Relaxed structures: AuSn4 with Zn on 2 of 4 Au sites

The cell and atoms relaxed within their starting symmetry. The learned potential PET-MAD chose the sites of any additives.

The crystal (Au2Sn16Zn2), relaxed in r2SCAN:
{"group": "P-1", "cell": {"a": 6.869, "b": 9.159, "c": 9.167, "alpha": 89.86, "beta": 70.14, "gamma": 70.77}, "sites": [["Au", "2i", 0.002, 0.5011, 0.7485], ["Sn", "2i", 0.2608, 0.1821, 0.2675], ["Sn", "2i", 0.2628, 0.6854, 0.1026], ["Sn", "2i", 0.2638, 0.5153, 0.4321], ["Sn", "2i", 0.2641, 0.3563, 0.9332], ["Sn", "2i", 0.265, 0.8515, 0.4342], ["Sn", "2i", 0.265, 0.1833, 0.6041], ["Sn", "2i", 0.2665, 0.6877, 0.7632], ["Sn", "2i", 0.2666, 0.0161, 0.9364], ["Zn", "2i", 0.0022, 0.0015, 0.7491]]}
